Relaxed structures from a DFT study of a vacancy of Hf beside a vacancy of S in free-standing monolayer 1T-HfS2

They can include metastable forms and reference structures, such as a clean host or a free molecule. Learned potentials proposed many of the starting structures, and made any amorphous part.

A slab (Hf35S71, charge +1, net moment 1 μB), relaxed in HSE06:
106
Lattice="21.8967 0 0 -10.9484 18.9631 0 0 0 19" pbc="T T F"
S 10.949 16.681 7.763
S 9.087 13.626 8.097
S 12.81 13.625 8.096
S -7.145 16.949 8.091
S 7.144 16.947 8.091
S 5.596 1.142 8.229
S 16.3 1.141 8.229
S -5.44 13.655 8.217
S 5.44 13.655 8.218
S -3.587 16.856 8.222
S 3.588 16.856 8.224
S 9.163 1.09 8.26
S 12.735 1.09 8.259
S 3.726 4.181 8.306
S 18.168 4.184 8.299
S 7.337 4.255 8.337
S 10.949 4.259 8.319
S 14.559 4.255 8.335
S 5.473 7.348 8.346
S 16.424 7.348 8.345
S 9.13 7.4 8.334
S 12.768 7.4 8.334
S 0 10.446 8.318
S -3.634 10.468 8.316
S 3.634 10.468 8.316
S 7.29 10.524 8.294
S 10.948 10.544 8.27
S 14.607 10.524 8.293
S -1.808 13.639 8.253
S 1.809 13.639 8.255
S 0.001 16.842 8.25
S -1.811 7.259 8.37
S 1.812 7.258 8.37
S 0.003 3.875 8.576
S 20.306 0.714 8.948
S 1.587 0.713 8.96
Hf 9.192 15.885 9.207
Hf 12.705 15.883 9.207
Hf 10.948 12.714 9.598
Hf -5.454 15.757 9.601
Hf 5.454 15.756 9.603
Hf -6.998 18.94 9.634
Hf 6.998 18.939 9.632
Hf 2.124 3.191 9.743
Hf 19.772 3.191 9.73
Hf 9.129 9.537 9.74
Hf 12.768 9.537 9.74
Hf -3.631 12.61 9.702
Hf 0 12.597 9.72
Hf 3.631 12.61 9.703
Hf -7.307 12.705 9.678
Hf 7.307 12.704 9.678
Hf -1.81 15.751 9.669
Hf 1.81 15.751 9.67
Hf -3.528 18.927 9.665
Hf 0 18.935 9.692
Hf 3.528 18.927 9.666
Hf 5.631 3.169 9.817
Hf 9.172 3.185 9.756
Hf 12.725 3.185 9.756
Hf 16.266 3.169 9.814
Hf 0 6.219 9.808
Hf 3.707 6.367 9.82
Hf 7.337 6.359 9.795
Hf 10.949 6.376 9.783
Hf 14.56 6.359 9.795
Hf 18.191 6.368 9.818
Hf -1.813 9.434 9.76
Hf 1.814 9.433 9.761
Hf 5.5 9.515 9.751
Hf 16.397 9.516 9.75
S -9.262 18.305 10.564
S 9.265 18.311 10.556
S 10.949 14.998 10.821
S -7.413 14.892 10.927
S 7.414 14.891 10.928
S -5.493 11.627 11.143
S 5.493 11.627 11.143
S 9.157 11.701 11.101
S 12.74 11.701 11.101
S -3.661 14.746 11.091
S 0 14.723 11.124
S 3.66 14.745 11.093
S -5.4 17.859 11.123
S -1.803 17.872 11.138
S 1.803 17.872 11.138
S 5.401 17.86 11.124
S 3.79 2.07 11.192
S 7.38 2.057 11.183
S 10.949 2.079 11.172
S 14.519 2.058 11.182
S 18.111 2.072 11.186
S -1.876 5.126 11.231
S 1.877 5.131 11.237
S 5.519 5.27 11.23
S 9.145 5.276 11.214
S 12.753 5.276 11.214
S 16.379 5.269 11.227
S 0 8.328 11.203
S -3.66 8.415 11.215
S 3.66 8.416 11.216
S 7.32 8.476 11.196
S 10.949 8.489 11.188
S 14.577 8.476 11.196
S -1.825 11.554 11.166
S 1.825 11.553 11.167

A slab (Hf35S71, charge +1, net moment 1 μB), relaxed in HSE06:
106
Lattice="21.8967 0 0 -10.9484 18.9631 0 0 0 19" pbc="T T F"
S 19.913 1.136 7.739
S 16.177 1.156 7.914
S 18 4.366 7.873
S 0.045 4.164 8
S 3.865 4.285 7.988
S 10.987 16.643 7.99
S -1.836 7.404 8.115
S 1.855 7.383 8.124
S 7.408 16.803 8.134
S 1.796 1.026 8.213
S 5.545 1.049 8.203
S 12.724 1.065 8.226
S 7.358 4.221 8.223
S 14.498 4.26 8.165
S 5.519 7.382 8.185
S 9.142 7.369 8.249
S 12.752 7.374 8.244
S 16.373 7.41 8.19
S 3.667 10.539 8.192
S 7.324 10.521 8.212
S 10.961 10.49 8.237
S 14.592 10.534 8.244
S -3.656 10.555 8.225
S 0.001 10.553 8.192
S 9.163 13.583 8.152
S 1.822 13.695 8.22
S 5.501 13.683 8.195
S -7.35 16.821 8.244
S 3.632 16.845 8.175
S 9.128 1.049 8.27
S 10.937 4.222 8.253
S -5.471 13.709 8.259
S -1.827 13.701 8.26
S 12.784 13.701 8.273
S -3.656 16.846 8.269
S -0.013 16.85 8.258
Hf 19.8 3.221 8.939
Hf 18.082 0.197 8.994
Hf 2.089 3.214 9.167
Hf 3.586 0.064 9.526
Hf 16.299 3.231 9.516
Hf 0 6.265 9.49
Hf -3.657 6.384 9.548
Hf 9.164 15.597 9.527
Hf 5.564 3.145 9.635
Hf 3.674 6.365 9.588
Hf -1.813 9.482 9.609
Hf 1.816 9.474 9.589
Hf 5.481 9.477 9.623
Hf 3.656 12.649 9.624
Hf 5.5 15.837 9.57
Hf 3.597 18.942 9.605
Hf 9.139 3.151 9.695
Hf 12.731 3.161 9.676
Hf 7.316 6.322 9.672
Hf 10.944 6.324 9.71
Hf 14.576 6.358 9.658
Hf -5.48 9.517 9.65
Hf 9.136 9.466 9.692
Hf 12.788 9.477 9.686
Hf -0.003 12.638 9.675
Hf 7.288 12.59 9.652
Hf 11.006 12.584 9.658
Hf -7.304 12.683 9.671
Hf -3.659 12.652 9.694
Hf -5.513 15.829 9.702
Hf -1.84 15.792 9.708
Hf 1.824 15.787 9.655
S 10.601 17.735 9.694
Hf -3.678 18.933 9.702
Hf -0.03 18.949 9.683
Hf 12.712 15.892 9.773
S 18.346 2.069 10.644
S -1.849 5.053 10.75
S 1.817 5.128 10.847
S 5.643 18.048 10.818
S 3.581 2.21 10.926
S 14.654 2.111 11.021
S 16.46 5.228 10.995
S 5.45 5.27 11.042
S 0.008 8.335 10.985
S -3.625 8.383 11.041
S 3.638 8.406 11.038
S 3.714 14.775 11.044
S 7.342 14.788 11.02
S 7.29 2.115 11.12
S 10.961 2.101 11.132
S 9.118 5.267 11.126
S 12.791 5.262 11.112
S 7.28 8.429 11.093
S 10.955 8.427 11.13
S 14.619 8.417 11.111
S -1.809 11.549 11.088
S -5.47 11.575 11.112
S 1.848 11.559 11.057
S 5.474 11.582 11.073
S 9.117 11.581 11.091
S 12.786 11.572 11.121
S -7.315 14.743 11.129
S -3.661 14.746 11.129
S 0.028 14.738 11.111
S 10.897 14.673 11.104
S -5.517 17.941 11.096
S -1.82 17.904 11.136
S 1.869 17.91 11.084
S -8.871 17.864 11.261

A slab (Hf35S71, net moment 2 μB), relaxed in HSE06:
106
Lattice="21.8967 0 0 -10.9484 18.9631 0 0 0 19" pbc="T T F"
S 20.022 1.107 7.918
S 3.857 4.31 7.941
S 18.03 4.333 7.905
S 0.018 4.179 8.009
S 1.799 1.068 8.085
S 5.566 1.07 8.1
S 16.318 1.07 8.061
S -1.843 7.392 8.11
S 1.85 7.386 8.116
S -7.303 16.803 8.085
S 7.298 16.775 8.053
S 9.142 1.052 8.212
S 12.751 1.052 8.203
S 7.363 4.236 8.174
S 10.948 4.225 8.211
S 14.531 4.241 8.158
S 5.514 7.391 8.172
S 9.141 7.376 8.218
S 12.756 7.379 8.217
S 16.381 7.401 8.166
S -3.662 10.541 8.185
S 0 10.545 8.166
S 3.661 10.536 8.183
S 7.31 10.525 8.198
S 10.949 10.514 8.21
S 14.585 10.535 8.203
S 9.128 13.648 8.161
S -5.479 13.683 8.189
S -1.824 13.695 8.204
S 1.82 13.693 8.2
S 5.474 13.674 8.178
S 12.769 13.663 8.171
S -3.637 16.847 8.184
S -0.002 16.848 8.213
S 3.632 16.84 8.169
S 10.939 17.026 8.399
Hf 19.808 3.222 9.04
Hf 2.089 3.227 9.115
Hf 18.341 0.046 9.283
Hf 3.575 0.053 9.362
Hf 16.338 3.138 9.526
Hf -0.002 6.272 9.492
Hf 5.566 3.143 9.564
Hf 9.151 3.147 9.638
Hf 12.753 3.146 9.629
Hf 7.318 6.328 9.642
Hf 14.585 6.329 9.634
Hf -3.676 6.372 9.561
Hf 3.68 6.376 9.575
Hf -1.818 9.479 9.578
Hf 1.816 9.478 9.579
Hf 5.492 9.505 9.618
Hf 16.405 9.505 9.619
Hf 0 12.643 9.637
Hf 10.944 12.642 9.632
Hf -7.308 12.665 9.634
Hf -3.657 12.654 9.629
Hf 3.656 12.651 9.623
Hf 7.305 12.662 9.621
Hf -5.509 15.828 9.594
Hf -1.833 15.798 9.647
Hf 1.834 15.798 9.641
Hf 5.507 15.826 9.58
Hf 9.148 15.8 9.551
Hf 12.735 15.806 9.557
Hf -3.673 18.935 9.614
Hf 0.004 18.947 9.639
Hf 3.683 18.933 9.593
Hf 10.952 6.327 9.67
Hf 9.129 9.487 9.651
Hf 12.769 9.489 9.652
S 3.583 2.171 10.831
S 18.344 2.155 10.765
S -1.837 5.103 10.795
S 1.829 5.119 10.828
S 9.115 17.946 10.859
S 5.581 17.959 10.932
S 7.283 2.104 11.05
S 14.632 2.104 11.028
S 16.446 5.238 10.985
S 5.457 5.251 11.005
S -3.636 8.401 11.023
S -0.001 8.35 10.976
S 3.636 8.405 11.03
S -1.826 11.558 11.044
S 1.826 11.558 11.043
S 10.943 14.735 11.034
S -7.311 14.778 11.045
S 3.677 14.755 11.042
S 7.302 14.77 11.033
S -9.03 17.909 10.976
S -5.557 17.948 10.974
S 10.955 2.102 11.086
S 9.121 5.259 11.084
S 12.784 5.257 11.078
S 7.29 8.428 11.073
S 10.949 8.432 11.095
S 14.608 8.425 11.071
S -5.477 11.59 11.064
S 5.475 11.587 11.059
S 9.116 11.594 11.069
S 12.775 11.594 11.072
S 0.002 14.738 11.072
S -3.675 14.755 11.051
S -1.84 17.908 11.068
S 1.851 17.91 11.059

A slab (Hf35S71), relaxed in HSE06:
106
Lattice="21.8967 0 0 -10.9484 18.9631 0 0 0 19" pbc="T T F"
S 19.882 1.194 7.53
S 18.026 4.376 7.804
S 16.291 1.073 7.916
S 0.111 4.172 8.017
S 7.312 16.667 7.991
S 3.865 4.275 8.096
S 14.527 4.25 8.11
S -1.822 7.409 8.087
S 16.372 7.429 8.149
S 3.609 16.824 8.113
S 12.739 1.055 8.177
S 10.933 4.232 8.241
S 1.88 7.373 8.152
S 5.516 7.374 8.244
S 12.746 7.401 8.242
S 0.001 10.55 8.17
S 3.668 10.515 8.202
S 7.319 10.512 8.247
S -3.675 10.577 8.205
S 5.482 13.63 8.176
S 9.161 13.622 8.222
S -1.853 13.715 8.247
S 1.805 13.685 8.19
S -0.038 16.85 8.227
S 9.111 1.057 8.282
S 7.338 4.222 8.287
S 9.132 7.384 8.287
S 10.946 10.555 8.304
S 14.563 10.585 8.261
S -5.511 13.761 8.315
S -3.706 16.856 8.318
S 1.801 1.044 8.404
S 5.462 1.033 8.36
S 12.735 13.841 8.423
S -7.427 16.862 8.46
S 10.77 17.233 8.722
Hf 19.833 3.21 8.847
Hf 18.347 0.044 8.988
Hf 2.092 3.22 9.303
Hf 16.36 3.14 9.412
Hf -0.001 6.272 9.494
Hf -3.661 6.367 9.505
Hf 5.47 15.825 9.512
Hf 3.685 18.934 9.522
Hf 12.767 3.145 9.608
Hf 14.599 6.334 9.612
Hf -5.491 9.52 9.631
Hf -1.827 9.485 9.574
Hf 1.806 9.475 9.592
Hf -0.021 12.646 9.644
Hf 3.632 12.646 9.611
Hf 9.035 15.646 9.626
Hf 1.815 15.799 9.621
Hf 5.563 3.127 9.732
Hf 9.155 3.148 9.707
Hf 7.323 6.322 9.731
Hf 10.961 6.324 9.706
Hf 3.679 6.364 9.667
Hf 5.475 9.476 9.668
Hf 9.141 9.484 9.734
Hf 12.776 9.495 9.703
Hf 7.266 12.59 9.666
Hf -7.331 12.705 9.717
Hf -3.679 12.667 9.69
Hf -1.845 15.812 9.709
Hf -3.69 18.95 9.747
Hf -0.003 18.952 9.654
Hf 10.977 12.659 9.77
Hf -5.519 15.861 9.82
Hf 3.491 0.043 9.873
Hf -9.136 15.946 10.105
S 9.608 18.03 10.288
S 18.435 2.056 10.566
S -1.86 5.047 10.702
S 5.674 18.003 10.771
S 1.789 5.186 10.928
S 16.474 5.19 10.919
S 14.696 2.096 10.952
S -3.634 8.378 11.001
S -0.018 8.353 10.978
S 1.82 11.565 11.046
S 3.675 14.769 11.011
S 1.901 17.916 11.025
S 11.009 2.101 11.104
S 3.596 2.284 11.106
S 12.821 5.243 11.073
S 5.466 5.298 11.122
S 9.152 5.268 11.149
S 3.62 8.434 11.082
S 7.282 8.442 11.14
S 14.627 8.402 11.084
S -1.819 11.548 11.062
S -5.472 11.569 11.114
S 5.445 11.595 11.092
S 9.076 11.589 11.145
S 0.024 14.737 11.086
S 7.219 14.78 11.067
S -1.775 17.908 11.134
S 7.34 2.125 11.181
S 10.965 8.423 11.151
S 12.78 11.574 11.171
S -3.632 14.734 11.161
S 10.797 14.725 11.227
S -5.426 17.936 11.231
S -7.26 14.701 11.286
S -8.933 17.885 11.47

A slab (Hf35S71, charge -1, net moment 1 μB), relaxed in HSE06:
106
Lattice="21.8967 0 0 -10.9484 18.9631 0 0 0 19" pbc="T T F"
S 1.898 1.087 7.938
S 19.997 1.091 7.921
S 0.002 4.164 7.945
S 3.862 4.315 7.86
S 18.034 4.318 7.853
S -1.846 7.387 8.033
S 1.847 7.386 8.035
S 5.534 1.041 8.062
S 9.141 1.049 8.122
S 12.755 1.049 8.12
S 16.359 1.042 8.053
S 7.356 4.239 8.084
S 10.948 4.234 8.117
S 14.54 4.24 8.08
S 5.512 7.399 8.093
S 9.14 7.398 8.143
S 12.756 7.399 8.143
S 16.384 7.401 8.09
S -3.663 10.546 8.114
S 0 10.544 8.089
S 3.663 10.545 8.114
S 7.316 10.547 8.149
S 14.579 10.549 8.149
S -1.827 13.691 8.141
S 1.827 13.691 8.14
S -7.32 16.781 8.148
S -3.651 16.826 8.135
S 0 16.837 8.139
S 3.649 16.826 8.131
S 7.318 16.777 8.136
S 10.948 10.562 8.187
S -5.481 13.698 8.163
S 5.48 13.694 8.16
S 9.143 13.712 8.214
S 12.752 13.72 8.22
S 10.947 16.715 8.22
Hf 2.089 3.201 9.014
Hf 19.807 3.203 9.004
Hf 3.502 0.012 9.434
Hf 18.394 0.014 9.412
Hf 0 6.261 9.419
Hf 5.556 3.119 9.47
Hf 9.145 3.147 9.538
Hf 12.752 3.147 9.535
Hf 16.341 3.12 9.464
Hf 3.678 6.365 9.496
Hf 18.218 6.367 9.492
Hf -1.819 9.473 9.501
Hf 1.818 9.472 9.501
Hf 16.402 9.512 9.548
Hf -3.686 18.938 9.535
Hf 3.686 18.937 9.532
Hf 7.311 6.329 9.555
Hf 10.948 6.334 9.58
Hf 14.585 6.329 9.553
Hf 5.494 9.511 9.551
Hf 9.13 9.504 9.598
Hf 12.766 9.504 9.598
Hf 0 12.641 9.566
Hf 3.661 12.65 9.578
Hf -7.322 12.686 9.594
Hf -3.662 12.65 9.578
Hf 7.321 12.685 9.594
Hf -5.499 15.837 9.608
Hf -1.832 15.801 9.585
Hf 1.832 15.8 9.584
Hf 5.499 15.836 9.601
Hf 0 18.947 9.554
Hf 10.948 12.687 9.654
Hf -9.122 15.886 9.769
Hf 9.122 15.881 9.753
S -1.834 5.121 10.739
S 1.832 5.124 10.744
S 3.569 2.208 10.781
S 18.329 2.204 10.769
S 16.436 5.249 10.915
S 5.462 5.251 10.92
S 0 8.349 10.898
S -3.634 8.4 10.949
S 5.503 17.962 10.948
S 9.091 17.957 10.935
S 7.29 2.116 10.966
S 10.95 2.109 10.992
S 14.609 2.116 10.961
S 9.121 5.258 10.991
S 12.777 5.258 10.99
S 3.632 8.4 10.951
S 7.286 8.421 11.002
S 10.948 8.422 11.03
S 14.611 8.42 11
S -1.817 11.546 10.977
S 1.817 11.546 10.976
S -5.46 11.566 11.01
S 5.459 11.567 11.011
S -3.638 14.74 11.018
S 0.001 14.731 11.009
S 3.64 14.741 11.015
S -1.826 17.915 10.991
S 1.83 17.915 10.99
S -9.076 17.952 10.963
S -5.495 17.961 10.958
S 9.105 11.578 11.053
S 12.791 11.578 11.053
S -7.238 14.717 11.082
S 7.238 14.72 11.076
S 10.944 14.728 11.147

A slab (Hf35S71, charge -1, net moment 1 μB), relaxed in HSE06:
106
Lattice="21.8967 0 0 -10.9484 18.9631 0 0 0 19" pbc="T T F"
S 19.882 1.196 7.543
S 18.025 4.373 7.795
S 16.291 1.069 7.919
S 0.103 4.169 8.01
S 7.302 16.671 7.989
S 14.53 4.248 8.097
S 3.86 4.274 8.059
S -1.823 7.41 8.075
S 1.872 7.377 8.13
S 16.374 7.43 8.131
S 0.001 10.548 8.148
S 3.613 16.825 8.107
S 12.744 1.05 8.167
S 7.341 4.219 8.248
S 10.938 4.23 8.201
S 5.517 7.378 8.205
S 12.748 7.402 8.21
S 3.663 10.523 8.186
S 7.316 10.516 8.207
S -3.673 10.577 8.19
S 14.564 10.585 8.235
S 5.477 13.634 8.173
S 9.158 13.62 8.201
S -1.852 13.711 8.23
S 1.809 13.684 8.18
S -0.032 16.847 8.212
S 5.461 1.027 8.33
S 9.115 1.054 8.256
S 9.133 7.386 8.251
S 10.948 10.56 8.278
S -5.512 13.757 8.297
S -3.702 16.851 8.292
S 1.799 1.045 8.39
S 12.737 13.841 8.407
S -7.426 16.86 8.44
S 10.768 17.223 8.71
Hf 19.825 3.215 8.861
Hf 18.342 0.043 9
Hf 2.097 3.225 9.286
Hf 16.353 3.142 9.416
Hf 0 6.273 9.483
Hf -3.665 6.369 9.495
Hf 5.467 15.82 9.521
Hf 3.685 18.935 9.527
Hf 12.764 3.15 9.593
Hf 14.594 6.334 9.596
Hf 3.684 6.372 9.632
Hf -5.493 9.516 9.615
Hf -1.825 9.482 9.563
Hf 1.813 9.472 9.579
Hf 5.477 9.474 9.642
Hf -0.015 12.64 9.628
Hf 3.637 12.64 9.604
Hf 9.027 15.636 9.611
Hf 1.818 15.795 9.612
Hf 0.001 18.953 9.638
Hf 5.571 3.133 9.692
Hf 9.163 3.157 9.678
Hf 7.325 6.325 9.69
Hf 10.96 6.326 9.676
Hf 9.138 9.48 9.701
Hf 12.77 9.487 9.681
Hf 7.265 12.579 9.65
Hf -3.676 12.662 9.673
Hf 14.564 12.693 9.702
Hf -1.837 15.807 9.688
Hf -3.682 18.953 9.717
Hf 3.496 0.043 9.849
Hf 10.974 12.65 9.75
Hf -5.514 15.856 9.797
Hf -9.137 15.94 10.086
S 9.608 18.02 10.278
S 18.426 2.059 10.575
S -1.858 5.054 10.702
S 5.674 18.001 10.78
S 1.797 5.186 10.909
S 16.467 5.197 10.913
S 14.689 2.1 10.96
S -3.636 8.378 10.999
S -0.017 8.35 10.966
S 1.819 11.56 11.037
S 3.672 14.765 11.012
S 1.895 17.916 11.022
S 11.006 2.101 11.084
S 3.607 2.282 11.08
S 12.819 5.246 11.052
S 5.471 5.294 11.084
S 9.149 5.269 11.121
S 3.627 8.427 11.072
S 7.287 8.434 11.109
S 10.961 8.42 11.136
S 14.625 8.401 11.065
S -1.82 11.548 11.051
S -5.471 11.567 11.1
S 5.448 11.587 11.083
S 9.082 11.58 11.125
S -3.631 14.734 11.141
S 0.023 14.735 11.08
S 7.225 14.772 11.068
S -1.778 17.907 11.112
S 7.339 2.127 11.153
S 12.778 11.569 11.156
S 10.801 14.721 11.21
S -5.421 17.938 11.205
S -7.258 14.7 11.269
S -8.921 17.88 11.457

A slab (Hf35S71, charge -2), relaxed in HSE06:
106
Lattice="21.8967 0 0 -10.9484 18.9631 0 0 0 19" pbc="T T F"
S 3.852 4.322 7.934
S 18.046 4.319 7.94
S 1.9 1.1 8.011
S 20 1.097 8.024
S -0.001 4.176 8.039
S 5.535 1.057 8.103
S 16.366 1.055 8.115
S 7.353 4.243 8.134
S 14.548 4.241 8.138
S -1.84 7.383 8.126
S 1.841 7.384 8.126
S 10.946 16.676 8.08
S -7.272 16.834 8.119
S 7.272 16.836 8.131
S 9.15 1.057 8.15
S 12.753 1.056 8.155
S 10.951 4.234 8.159
S 5.501 7.396 8.161
S 9.134 7.388 8.183
S 12.764 7.387 8.182
S 16.398 7.394 8.159
S -3.652 10.538 8.18
S 0.002 10.538 8.169
S 3.655 10.54 8.186
S 7.299 10.532 8.189
S 10.948 10.527 8.183
S 14.599 10.53 8.183
S -5.464 13.69 8.188
S -1.82 13.682 8.194
S 1.824 13.683 8.199
S 5.466 13.692 8.199
S 9.103 13.657 8.173
S 12.792 13.657 8.167
S -3.64 16.822 8.159
S 0.003 16.832 8.177
S 3.644 16.822 8.169
Hf 2.087 3.191 9.093
Hf 19.811 3.19 9.102
Hf 5.557 3.11 9.522
Hf 16.341 3.11 9.53
Hf 0.001 6.258 9.523
Hf -3.692 18.933 9.545
Hf -7.461 18.959 9.533
Hf 7.463 18.959 9.548
Hf 9.145 3.146 9.577
Hf 12.753 3.146 9.58
Hf 7.312 6.331 9.609
Hf 10.95 6.341 9.619
Hf 14.587 6.331 9.61
Hf 3.679 6.363 9.58
Hf 18.219 6.362 9.581
Hf -1.82 9.475 9.586
Hf 1.821 9.475 9.588
Hf 5.502 9.519 9.615
Hf 9.132 9.518 9.622
Hf 12.767 9.518 9.619
Hf 16.397 9.519 9.609
Hf 0 12.648 9.636
Hf -7.334 12.709 9.625
Hf -3.669 12.658 9.63
Hf 3.67 12.658 9.639
Hf 7.336 12.709 9.634
Hf 10.949 12.714 9.589
Hf -5.535 15.832 9.63
Hf -1.841 15.804 9.624
Hf 1.842 15.804 9.63
Hf 5.536 15.832 9.643
Hf 9.21 15.942 9.579
Hf 12.688 15.943 9.572
Hf 0.001 18.942 9.585
Hf 3.694 18.933 9.556
S -1.836 5.127 10.841
S 1.837 5.124 10.838
S 3.584 2.211 10.856
S 18.315 2.213 10.866
S 7.301 2.107 11.005
S 10.948 2.105 11.032
S 14.596 2.109 11.013
S 5.475 5.248 10.985
S 9.127 5.256 11.036
S 12.771 5.258 11.038
S 16.424 5.251 10.989
S -3.64 8.406 11.027
S 0 8.359 10.991
S 3.64 8.403 11.03
S 14.598 8.427 11.05
S -1.822 11.557 11.046
S 1.82 11.556 11.05
S -7.288 14.745 11.047
S 10.952 14.752 11.048
S -9 17.885 11.021
S -5.466 17.949 10.994
S -1.827 17.92 11.022
S 1.825 17.92 11.028
S 5.466 17.949 11.007
S 9.003 17.882 11.032
S 7.302 8.425 11.052
S 10.95 8.429 11.059
S -5.467 11.575 11.058
S 5.468 11.573 11.066
S 9.135 11.591 11.058
S 12.767 11.592 11.054
S -3.647 14.75 11.054
S -0.002 14.743 11.06
S 3.646 14.749 11.064
S 7.291 14.743 11.058

A slab (Hf35S71, charge +2), relaxed in r2SCAN+rVV10:
106
Lattice="21.7999 0 0 -10.8999 18.8793 0 0 0 19" pbc="T T F"
S 1.865 1.052 7.92
S 19.937 1.052 7.922
S 0 4.138 7.907
S 3.851 4.287 7.857
S 17.949 4.288 7.86
S -1.85 7.357 8.003
S 1.848 7.356 8.001
S 5.535 1.059 8.057
S 16.265 1.061 8.057
S 7.333 4.214 8.136
S 14.468 4.215 8.139
S 5.508 7.364 8.1
S 16.292 7.364 8.105
S -3.666 10.501 8.097
S -0.001 10.51 8.051
S 3.665 10.501 8.091
S 5.487 13.643 8.146
S -1.825 13.658 8.12
S 1.823 13.658 8.117
S -3.642 16.796 8.141
S 3.641 16.796 8.138
S 9.09 1.053 8.193
S 12.71 1.053 8.193
S 10.901 4.207 8.196
S 9.111 7.357 8.197
S 12.691 7.358 8.2
S 7.308 10.491 8.157
S 10.901 10.514 8.235
S 14.493 10.491 8.162
S -5.487 13.643 8.151
S -7.41 16.682 8.18
S 7.411 16.683 8.179
S -0.001 16.796 8.162
S 9.125 13.696 8.268
S 12.676 13.696 8.271
Hf 2.067 3.21 8.999
Hf 19.733 3.21 9.001
Hf 3.598 0.099 9.291
Hf 18.202 0.099 9.291
Hf 0 6.252 9.371
Hf 5.534 3.157 9.519
Hf 16.266 3.157 9.522
Hf -3.648 6.341 9.483
Hf 3.648 6.341 9.478
Hf -1.803 9.437 9.467
Hf 1.803 9.437 9.464
Hf -3.627 12.589 9.541
Hf 0 12.581 9.532
Hf 3.627 12.589 9.536
Hf 5.415 15.773 9.548
Hf 10.9 0 9.62
Hf 9.106 3.143 9.625
Hf 12.694 3.143 9.626
Hf 7.282 6.303 9.601
Hf 14.518 6.303 9.605
Hf -5.444 9.436 9.559
Hf 5.444 9.436 9.553
Hf 7.241 12.526 9.581
Hf 14.559 12.526 9.586
Hf -1.807 15.73 9.588
Hf 1.807 15.73 9.586
Hf -5.415 15.773 9.552
Hf -3.644 18.875 9.62
Hf 3.644 18.875 9.619
Hf 10.9 6.289 9.658
Hf 9.091 9.423 9.658
Hf 12.709 9.423 9.661
Hf 10.9 12.55 9.718
S 10.9 17.998 9.694
Hf -8.937 15.607 9.848
Hf 8.937 15.606 9.846
S -1.81 5.094 10.719
S 1.812 5.094 10.717
S 3.517 2.156 10.763
S 18.284 2.155 10.765
S 5.405 5.234 10.949
S 0.001 8.314 10.864
S -3.601 8.37 10.945
S 3.602 8.37 10.94
S -1.811 11.506 10.948
S 1.812 11.505 10.945
S -5.568 17.884 10.933
S 5.568 17.882 10.932
S 7.223 2.11 11.028
S 14.576 2.109 11.029
S 16.395 5.234 10.953
S 7.231 8.392 11.038
S 14.568 8.392 11.043
S -5.431 11.536 11.013
S 5.431 11.535 11.007
S -3.656 14.686 10.998
S 0.001 14.662 11.005
S 3.657 14.685 10.993
S -1.835 17.818 11.038
S 1.835 17.817 11.037
S -9.23 17.894 10.978
S 9.231 17.892 10.978
S 10.9 2.093 11.074
S 9.065 5.243 11.065
S 12.734 5.243 11.067
S 10.899 8.392 11.098
S 9.045 11.533 11.089
S 12.753 11.533 11.092
S -7.19 14.661 11.143
S 7.189 14.66 11.139
S 10.9 14.698 11.135

A slab (Hf35S71, charge +2), relaxed in rev-vdW-DF2:
106
Lattice="21.7761 0 0 -10.888 18.8586 0 0 0 19" pbc="T T F"
S 1.854 1.036 7.913
S 19.923 1.036 7.915
S 0 4.136 7.892
S 3.855 4.281 7.851
S 17.921 4.282 7.855
S -1.853 7.346 7.992
S 1.851 7.345 7.989
S -0.001 10.497 8.032
S 5.537 1.061 8.055
S 16.239 1.062 8.056
S 7.327 4.21 8.142
S 14.45 4.212 8.145
S 5.507 7.35 8.098
S 16.27 7.351 8.104
S -3.665 10.486 8.081
S 3.664 10.485 8.076
S 7.304 10.471 8.147
S -5.48 13.627 8.131
S -1.822 13.645 8.103
S 1.82 13.646 8.1
S 5.479 13.627 8.126
S -3.632 16.784 8.13
S 3.632 16.785 8.127
S 9.081 1.056 8.197
S 12.695 1.056 8.197
S 10.889 4.205 8.204
S 9.103 7.346 8.205
S 12.674 7.347 8.207
S 10.889 10.499 8.233
S 14.473 10.471 8.152
S -7.395 16.662 8.16
S 7.395 16.662 8.158
S -0.001 16.782 8.154
S 9.116 13.681 8.253
S 12.661 13.681 8.255
Hf 2.066 3.205 8.998
Hf 19.71 3.206 9
Hf 3.596 0.093 9.293
Hf 18.179 0.093 9.293
Hf 0 6.245 9.367
Hf 5.53 3.151 9.537
Hf 16.247 3.151 9.54
Hf -3.644 6.335 9.494
Hf 3.644 6.335 9.489
Hf -1.801 9.426 9.461
Hf 1.801 9.426 9.458
Hf -3.624 12.575 9.535
Hf 0 12.566 9.526
Hf 3.623 12.575 9.529
Hf -5.405 15.756 9.543
Hf 5.405 15.755 9.539
Hf 10.888 0 9.632
Hf 9.097 3.139 9.645
Hf 12.679 3.139 9.646
Hf 7.274 6.296 9.621
Hf 14.502 6.297 9.626
Hf -5.438 9.426 9.564
Hf 5.438 9.426 9.557
Hf 7.234 12.512 9.569
Hf 14.542 12.512 9.574
Hf -1.804 15.712 9.589
Hf 1.803 15.712 9.587
Hf -3.64 18.853 9.636
Hf 3.64 18.853 9.635
Hf 10.888 6.283 9.684
Hf 9.082 9.414 9.673
Hf 12.694 9.414 9.676
Hf 10.888 12.541 9.722
S 10.888 18.031 9.696
Hf -8.922 15.597 9.843
Hf 8.922 15.596 9.841
S -1.806 5.082 10.731
S 1.807 5.083 10.729
S 3.505 2.152 10.778
S 18.271 2.151 10.78
S 0.001 8.305 10.872
S 5.563 17.856 10.949
S 5.394 5.229 10.976
S 16.382 5.228 10.98
S -3.594 8.365 10.962
S 3.595 8.365 10.957
S -5.426 11.529 11.021
S -1.809 11.492 10.955
S 1.81 11.492 10.952
S 5.426 11.528 11.015
S 0.001 14.641 11.017
S -3.654 14.666 11.006
S 3.654 14.665 11.002
S -9.198 17.881 10.996
S -5.563 17.857 10.951
S 9.199 17.879 10.996
S 7.213 2.105 11.059
S 10.888 2.088 11.105
S 14.562 2.104 11.06
S 9.053 5.237 11.099
S 12.721 5.237 11.101
S 7.219 8.388 11.063
S 10.887 8.388 11.13
S 14.556 8.388 11.068
S 9.032 11.528 11.104
S 12.743 11.528 11.107
S -7.179 14.645 11.149
S 7.177 14.643 11.145
S 10.888 14.693 11.138
S -1.832 17.792 11.059
S 1.832 17.791 11.058
